Relaxed structures from a DFT study of SiH2Cl adsorbed on Si-terminated Mo5Si3(110)

They can include metastable forms and reference structures, such as a clean host or a free molecule. Learned potentials proposed many of the starting structures, and made any amorphous part.

A slab (ClH2Mo30Si25), relaxed in rev-vdW-DF2 with the first 21 atoms held:
58
Lattice="10.0396 0 0 -0.743 10.012 0 0 0 22.5" pbc="T T F"
Si 9.141 0.834 6
Si 7.344 2.503 6
Si 5.547 4.172 6
Si 3.75 5.84 6
Si 1.953 7.509 6
Si 0.156 9.178 6
Mo 6.842 0.161 7.01
Mo 1.4 1.508 7.01
Mo 3.248 3.498 7.01
Mo 7.846 4.845 7.01
Mo -0.346 6.835 7.01
Mo 4.251 8.183 7.01
Si 4.121 0.834 7.129
Si 0.527 4.172 7.129
Si 6.973 7.509 7.129
Mo 8.93 2.409 8.058
Mo 5.758 2.597 8.058
Mo 5.335 5.746 8.058
Mo 2.164 5.935 8.058
Mo 1.741 9.083 8.058
Mo 8.61 9.272 8.058
Si 0.774 0.834 9.379
Si 7.46 0.824 9.387
Mo 3.237 1.652 9.421
Mo 1.407 3.352 9.427
Si 3.872 4.174 9.38
Si 7.218 4.172 9.379
Mo -0.357 4.989 9.427
Mo 7.852 6.687 9.419
Si 0.28 7.508 9.378
Si 3.636 7.518 9.4
Mo 5.006 0.009 9.457
Mo 6.083 8.331 9.451
Mo 8.928 2.408 10.716
Mo 5.748 2.574 10.726
Mo 5.326 5.779 10.74
Mo 2.16 5.931 10.718
Mo 1.771 9.08 10.736
Mo 8.587 9.261 10.729
Mo 1.403 1.508 11.733
Mo 3.232 3.471 11.726
Mo 7.844 4.85 11.731
Mo -0.378 6.816 11.722
Si 4.094 0.856 11.814
Si 0.523 4.167 11.834
Si 6.993 7.484 11.807
Mo 6.865 0.187 11.86
Mo 4.226 8.17 11.943
Si 5.54 4.169 12.733
Si 0.151 9.17 12.733
Si 9.173 0.839 12.772
Si 7.347 2.538 12.77
Si 3.714 5.779 12.78
Si 1.883 7.463 12.772
H 4.207 8.292 13.773
Si 5.358 9.42 14.055
H 5.282 0.203 15.023
Cl 6.597 8.273 15.304

A slab (ClH2Mo30Si25), relaxed in rev-vdW-DF2 with the first 21 atoms held:
58
Lattice="10.0396 0 0 -0.743 10.012 0 0 0 22.5" pbc="T T F"
Si 9.141 0.834 6
Si 7.344 2.503 6
Si 5.547 4.172 6
Si 3.75 5.84 6
Si 1.953 7.509 6
Si 0.156 9.178 6
Mo 6.842 0.161 7.01
Mo 1.4 1.508 7.01
Mo 3.248 3.498 7.01
Mo 7.846 4.845 7.01
Mo -0.346 6.835 7.01
Mo 4.251 8.183 7.01
Si 4.121 0.834 7.129
Si 0.527 4.172 7.129
Si 6.973 7.509 7.129
Mo 8.93 2.409 8.058
Mo 5.758 2.597 8.058
Mo 5.335 5.746 8.058
Mo 2.164 5.935 8.058
Mo 1.741 9.083 8.058
Mo 8.61 9.272 8.058
Mo 5.005 0.01 9.423
Si 0.758 0.85 9.379
Si 7.456 0.832 9.419
Mo 3.241 1.657 9.415
Mo 1.41 3.359 9.43
Si 3.888 4.162 9.383
Si 7.222 4.157 9.384
Mo -0.353 4.992 9.429
Mo 7.859 6.694 9.405
Si 0.283 7.508 9.382
Si 3.621 7.513 9.387
Mo 6.085 8.33 9.417
Mo 5.349 5.782 10.715
Mo 2.158 5.929 10.737
Mo 1.765 9.103 10.727
Mo 8.574 9.279 10.73
Mo 8.923 2.42 10.782
Mo 5.775 2.563 10.773
Mo 1.443 1.53 11.712
Mo 3.248 3.5 11.732
Mo 7.877 4.943 11.71
Mo -0.343 6.848 11.739
Si 4.1 0.879 11.786
Si 0.535 4.179 11.835
Si 7.016 7.498 11.786
Mo 4.257 8.184 11.785
Mo 6.811 0.109 11.944
Si 5.558 4.215 12.715
Si 0.157 9.191 12.738
Si 9.189 0.827 12.765
Si 3.759 5.844 12.765
Si 1.957 7.526 12.772
Si 7.44 2.695 12.887
H 5.179 9.135 13.193
Si 6.767 0.98 14.309
Cl 4.893 1.292 15.214
H 7.644 0.628 15.461
